Relaxed structures from a DFT study of the fcc Rh(111) / 3.6 C atoms per nm² / fcc Rh(111) junction

They can include metastable forms and reference structures, such as a clean host or a free molecule. Learned potentials proposed many of the starting structures, and made any amorphous part.

One of the parted halves (CRh36, net moment 1.3 μB), relaxed in r2SCAN with the first 18 atoms held:
37
Lattice="8.0623 0 0 -4.0312 6.9822 0 0 0 33" pbc="T T F"
Rh -1.339 2.325 24.198
Rh 1.348 2.325 24.198
Rh 4.036 2.325 24.198
Rh -2.683 4.652 24.198
Rh 0.005 4.652 24.198
Rh 2.692 4.652 24.198
Rh -4.027 6.98 24.198
Rh -1.339 6.98 24.198
Rh 1.348 6.98 24.198
Rh 0.005 1.549 26.392
Rh 2.692 1.549 26.392
Rh 5.379 1.549 26.392
Rh -1.339 3.876 26.392
Rh 1.348 3.876 26.392
Rh 4.036 3.876 26.392
Rh -2.683 6.204 26.392
Rh 0.005 6.204 26.392
Rh 2.692 6.204 26.392
C 4.036 5.423 18.869
Rh 4.036 3.795 19.803
Rh -2.617 6.241 19.806
Rh 2.626 6.241 19.806
Rh 0.005 1.592 19.879
Rh 2.685 1.551 19.854
Rh 5.387 1.551 19.854
Rh -1.302 3.855 19.88
Rh 1.312 3.856 19.88
Rh 0.005 6.193 19.853
Rh 1.345 0.768 22.032
Rh 4.036 0.773 22.031
Rh 6.728 0.768 22.032
Rh 0.005 3.1 22.044
Rh 2.695 3.107 22.033
Rh 5.377 3.107 22.033
Rh -1.345 5.427 22.033
Rh 1.355 5.427 22.033
Rh 4.036 5.428 22.06
